Relaxed crystal structures

Sr2AuIn5 (Cmcm), relaxed in r2SCAN:
{"group": "Cmcm", "cell": {"a": 4.787, "b": 18.438, "c": 10.219}, "sites": [["Sr", "4a", 0, 0, 0], ["Sr", "4c", 0, 0.1926, 0.25], ["Au", "4c", 0, 0.5567, 0.25], ["In", "4c", 0, 0.4102, 0.25], ["In", "8f", 0, 0.1923, 0.605], ["In", "8f", 0, 0.3571, 0.5309]]}
